Relaxed structures: Fm-3m LiF(100) on P4/nmm BiOCl(001)

2 cells of LiF(100) on 1 of BiOCl(001), with [010] along [100]; the film is strained by −1.8% and −1.8% in the plane and +1.5% along its normal. The learned potential PET-MAD placed the film on the substrate, for up to three pairs of terminations. DFT then relaxed up to 6 Å on each side of the interface, with the rest of the substrate held and the rest of the film rigid, and the same atoms of each slab alone.

The interface (6 Bi, 6 Cl, 18 F, 18 Li and 6 O atoms), relaxed in r2SCAN+rVV10:
54
Lattice="3.8929 0 0 0 3.8929 0 0 0 53.76" pbc="T T F"
Cl 1.946 0.005 7.362
Bi 3.888 1.946 8.737
O 3.892 0.004 9.992
O 1.945 1.949 9.99
Bi 1.944 0.005 11.24
Cl 0 1.946 12.579
Cl 1.946 0 14.754
Bi 0 1.946 16.085
O 0 0 17.343
O 1.946 1.946 17.343
Bi 1.946 0 18.601
Cl 0 1.946 19.931
Cl 1.946 0 22.106
Bi 0 1.946 23.451
O 1.947 1.946 24.704
O 0 3.892 24.704
Bi 1.946 0 25.957
Cl 0.001 1.944 27.312
Li 0.01 1.928 30.196
F 1.956 1.928 30.179
F 0.01 3.875 30.179
Li 1.957 3.874 30.272
F 0.01 1.928 32.217
Li 1.957 1.928 32.21
Li 0.01 3.874 32.21
F 1.957 3.874 32.224
Li 0.01 1.928 34.234
F 1.957 1.928 34.236
F 0.01 3.874 34.236
Li 1.957 3.874 34.239
F 0.01 1.927 36.252
Li 1.957 1.927 36.252
Li 0.01 3.874 36.252
F 1.957 3.874 36.252
Li 0.01 1.927 38.265
F 1.957 1.927 38.265
F 0.01 3.874 38.265
Li 1.957 3.874 38.265
F 0.01 1.927 40.278
Li 1.957 1.927 40.278
Li 0.01 3.874 40.278
F 1.957 3.874 40.278
Li 0.01 1.927 42.291
F 1.957 1.927 42.291
F 0.01 3.874 42.291
Li 1.957 3.874 42.291
F 0.012 1.927 44.309
Li 1.961 1.928 44.316
Li 0.014 3.874 44.316
F 1.959 3.874 44.309
Li 0.014 1.926 46.276
Li 1.96 3.872 46.276
F 1.96 1.928 46.358
F 0.013 3.874 46.358

The strained slab of Fm-3m LiF(100) alone (18 F and 18 Li atoms), relaxed in r2SCAN+rVV10:
36
Lattice="3.8929 0 0 0 3.8929 0 0 0 30.24" pbc="T T F"
F 1.957 1.926 7.041
F 0.01 3.873 7.04
Li 0.011 1.925 7.1
Li 1.958 3.871 7.1
F 0.01 1.927 9.077
Li 1.956 1.926 9.066
Li 0.01 3.873 9.066
F 1.956 3.873 9.077
Li 0.008 1.927 11.093
F 1.956 1.927 11.092
F 0.009 3.874 11.092
Li 1.955 3.873 11.091
F 0.009 1.928 13.107
Li 1.955 1.928 13.107
Li 0.009 3.875 13.107
F 1.955 3.875 13.107
Li 0.009 1.928 15.12
F 1.955 1.928 15.12
F 0.009 3.875 15.12
Li 1.955 3.875 15.12
F 0.009 1.928 17.133
Li 1.955 1.928 17.133
Li 0.009 3.875 17.133
F 1.955 3.875 17.133
Li 0.009 1.928 19.146
F 1.955 1.928 19.146
F 0.009 3.875 19.146
Li 1.955 3.875 19.146
F 0.011 1.928 21.164
Li 1.959 1.928 21.172
Li 0.013 3.875 21.172
F 1.957 3.875 21.164
Li 0.012 1.926 23.132
Li 1.958 3.873 23.132
F 1.958 1.929 23.213
F 0.011 3.875 23.213
